Relaxed surfaces of Co2VGe (Fm-3m)

Miller indices refer to the conventional cell with roughly a = 5.8 Å. A slab's termination, or an adsorbate's site, needn't be the most stable one. Unless it was free, the lattice is the bulk crystal's, which may come from another functional.

A (110) slab (10 Co, 5 Ge and 5 V atoms, net moment 13.2 μB), relaxed in r2SCAN:
20
Lattice="4.0472 0 0 0 5.7236 0 0 0 22.6544" pbc="T T F"
Ge 0 0 7.149
V 0 2.862 7.319
Co 2.024 1.377 7.41
Co 2.024 4.347 7.41
V 2.024 0 9.27
Co 0 1.41 9.328
Ge 2.024 2.862 9.287
Co 0 4.314 9.328
Ge 0 0 11.327
Co 2.024 1.432 11.327
V 0 2.862 11.327
Co 2.024 4.292 11.327
Co 0 1.41 13.326
Co 0 4.314 13.326
V 2.024 0 13.384
Ge 2.024 2.862 13.367
Co 2.024 1.377 15.244
Co 2.024 4.347 15.244
V 0 2.862 15.336
Ge 0 0 15.505

A (110) slab with N added as an adsorbate (20 Co, 10 Ge, 1 N and 10 V atoms, net moment 23.5 μB), relaxed in r2SCAN with the first 24 atoms held:
41
Lattice="4.0472 5.7236 0 -4.0472 5.7236 0 0 0 22.6544" pbc="T T F"
Ge 0 0 5.899
Ge 0 5.724 5.899
V 0 2.862 6.069
V 0 8.585 6.069
Co -2.024 4.347 6.16
Co 2.024 4.347 6.16
Co -2.024 7.101 6.16
Co 2.024 7.101 6.16
Ge -2.024 2.862 8.037
Ge 2.024 2.862 8.037
V -2.024 5.724 8.02
V 2.024 5.724 8.02
Co 0 1.41 8.078
Co 0 4.314 8.078
Co 0 7.134 8.078
Co 0 10.037 8.078
Ge 0 0 10.077
V 0 2.862 10.077
Co -2.024 4.292 10.077
Co 2.024 4.292 10.077
Ge 0 5.724 10.077
Co -2.024 7.155 10.077
Co 2.024 7.155 10.077
V 0 8.585 10.077
Co 0.015 1.445 12.119
Ge 2.021 2.863 12.059
Co 0.014 4.28 12.12
V -2.026 5.672 12.117
V 2.021 5.777 12.116
Co -0.035 7.161 12.109
Ge 2.011 8.586 12.117
Co -0.035 10.011 12.109
Co -2.043 4.251 14.019
Co 2 4.525 14.01
Co -2.047 6.927 14.013
Co 2.004 7.198 14.019
Ge -0.015 5.744 14.199
Ge 4.033 5.707 14.199
V -0.194 8.587 14.227
V 0.196 2.864 14.286
N -1.981 8.588 14.897

A (110) slab with O added as an adsorbate (20 Co, 10 Ge, 1 O and 10 V atoms, net moment 25.4 μB), relaxed in r2SCAN with the first 24 atoms held:
41
Lattice="4.0472 5.7236 0 -4.0472 5.7236 0 0 0 22.6544" pbc="T T F"
Ge 0 0 5.899
Ge 0 5.724 5.899
V 0 2.862 6.069
V 0 8.585 6.069
Co -2.024 4.347 6.16
Co 2.024 4.347 6.16
Co -2.024 7.101 6.16
Co 2.024 7.101 6.16
Ge -2.024 2.862 8.037
Ge 2.024 2.862 8.037
V -2.024 5.724 8.02
V 2.024 5.724 8.02
Co 0 1.41 8.078
Co 0 4.314 8.078
Co 0 7.134 8.078
Co 0 10.037 8.078
Ge 0 0 10.077
V 0 2.862 10.077
Co -2.024 4.292 10.077
Co 2.024 4.292 10.077
Ge 0 5.724 10.077
Co -2.024 7.155 10.077
Co 2.024 7.155 10.077
V 0 8.585 10.077
Co 0.014 1.434 12.097
Ge -2.024 2.862 12.135
Ge 2.024 2.862 12.063
Co 0.014 4.289 12.097
V -2.024 5.679 12.123
V 2.024 5.768 12.123
Co -0.014 7.158 12.097
Co -0.014 10.012 12.097
Co -2.024 4.282 14.015
Co 2.024 4.579 13.953
Co -2.024 6.867 13.953
Co 2.024 7.165 14.015
Ge 0 0 14.231
V 0.211 2.861 14.206
Ge 0 5.723 14.231
V -0.211 8.585 14.206
O 2.024 2.862 14.97

A (110) slab (20 Co, 10 Ge and 10 V atoms, net moment 26.3 μB), relaxed in r2SCAN with the first 24 atoms held:
40
Lattice="4.0472 5.7236 0 -4.0472 5.7236 0 0 0 22.6544" pbc="T T F"
Ge 0 0 5.899
Ge 0 5.724 5.899
V 0 2.862 6.069
V 0 8.585 6.069
Co -2.024 4.347 6.16
Co 2.024 4.347 6.16
Co -2.024 7.101 6.16
Co 2.024 7.101 6.16
Ge -2.024 2.862 8.037
Ge 2.024 2.862 8.037
V -2.024 5.724 8.02
V 2.024 5.724 8.02
Co 0 1.41 8.078
Co 0 4.314 8.078
Co 0 7.134 8.078
Co 0 10.037 8.078
Ge 0 0 10.077
V 0 2.862 10.077
Co -2.024 4.292 10.077
Co 2.024 4.292 10.077
Ge 0 5.724 10.077
Co -2.024 7.155 10.077
Co 2.024 7.155 10.077
V 0 8.585 10.077
Co 0 1.41 12.075
Ge -2.023 2.862 12.117
Ge 2.024 2.862 12.117
Co 0 4.314 12.075
V -2.023 5.724 12.133
V 2.024 5.723 12.133
Co 0.001 7.134 12.075
Co 0.001 10.037 12.075
Co -2.023 4.346 13.995
Co 2.024 4.347 13.996
Co -2.023 7.1 13.996
Co 2.024 7.101 13.995
V 0.002 2.862 14.085
V -0.001 8.585 14.086
Ge 0.001 0 14.255
Ge 0.001 5.724 14.255
